Relaxed structures from a DFT study of a free-standing (100) film of 7 cation layers cut from body-centred tetragonal (P42/mnm) GaN; indexed on a 5.5 × 5.5 × 3.2 Å cell, bare

They can include metastable forms, forms that only their symmetry keeps from distorting, and reference structures, such as a clean host or a free molecule. Many lattices were held, and may come from another functional. Learned potentials proposed many of the starting structures, and made any amorphous part.

A film (14 Ga and 14 N atoms), relaxed in r2SCAN+rVV10:
28
Lattice="3.1876 0 0 0 5.4695 0 0 0 30.9" pbc="T T F"
N 1.56 4.463 6.983
Ga 1.559 0.792 7.207
N 3.153 1.721 7.616
Ga 3.153 3.699 7.597
Ga 3.153 1.771 9.661
N 3.152 3.699 9.654
N 1.559 0.966 10.35
Ga 1.559 4.453 10.38
Ga 1.558 0.952 12.343
N 1.559 4.454 12.37
N 3.152 1.718 13.08
Ga 3.152 3.697 13.112
Ga 3.153 1.73 15.062
N 3.153 3.707 15.093
N 1.559 0.973 15.809
Ga 1.559 4.465 15.84
Ga 1.559 0.965 17.79
N 1.56 4.456 17.822
N 3.153 1.723 18.532
Ga 3.153 3.69 18.559
Ga 3.154 1.724 20.522
N 3.155 3.707 20.551
N 1.561 0.971 21.247
Ga 1.561 4.513 21.241
Ga 1.562 0.973 23.303
N 1.562 4.464 23.285
Ga 3.155 3.535 23.693
N 3.156 1.737 23.917
